Relaxed structures from a DFT study of gaseous HfOBr2; name: dibromooxohafnium

They can include metastable forms and fragments. An ion may have rearranged or come apart. Learned potentials proposed many of the starting structures.

The neutral form of HfOBr2 (2 Br, 1 Hf and 1 O atoms, singlet), relaxed in ωB97X-D3(BJ):
4
pbc="F F F"
Hf -0.233 0.012 -0.003
O -0.878 1.095 -1.201
Br 0.624 1.126 2.08
Br 0.487 -2.232 -0.877

The cation of HfOBr2 (2 Br, 1 Hf and 1 O atoms, charge +1, doublet), relaxed in ωB97X-D3(BJ):
4
pbc="F F F"
Hf -0.464 -0.279 0.159
O -1.131 1.078 -1.02
Br 0.579 0.854 1.995
Br 1.016 -1.653 -1.134

The anion of HfOBr2 (2 Br, 1 Hf and 1 O atoms, charge -1, doublet), relaxed in ωB97X-D3(BJ):
4
pbc="F F F"
Hf 0.143 0.178 -0.186
O -1.056 1.165 -1.042
Br 0.61 0.929 2.254
Br 0.302 -2.272 -1.026
